Relaxed structures: KPb2PF2

In KPb2PF2 at 2 GPa, every P atom was replaced by As or Sb. Each began in the structure of KPb2PF2, and the atoms and the lattice relaxed at 2 GPa within its symmetry.

KPb2AsF2 (P-6m2), at 2 GPa, relaxed in PBEsol (Quantum ESPRESSO):
{"group": "P-6m2", "cell": {"a": 3.865, "c": 10.158}, "sites": [["As", "1a", 0, 0, 0], ["F", "2i", "2/3", "1/3", 0.3446], ["K", "1d", "1/3", "2/3", 0.5], ["Pb", "2h", "1/3", "2/3", 0.1765]]}

KPb2SbF2 (P-6m2), at 2 GPa, relaxed in PBEsol (Quantum ESPRESSO):
{"group": "P-6m2", "cell": {"a": 3.899, "c": 10.589}, "sites": [["F", "2i", "2/3", "1/3", 0.3513], ["K", "1d", "1/3", "2/3", 0.5], ["Pb", "2h", "1/3", "2/3", 0.1889], ["Sb", "1a", 0, 0, 0]]}
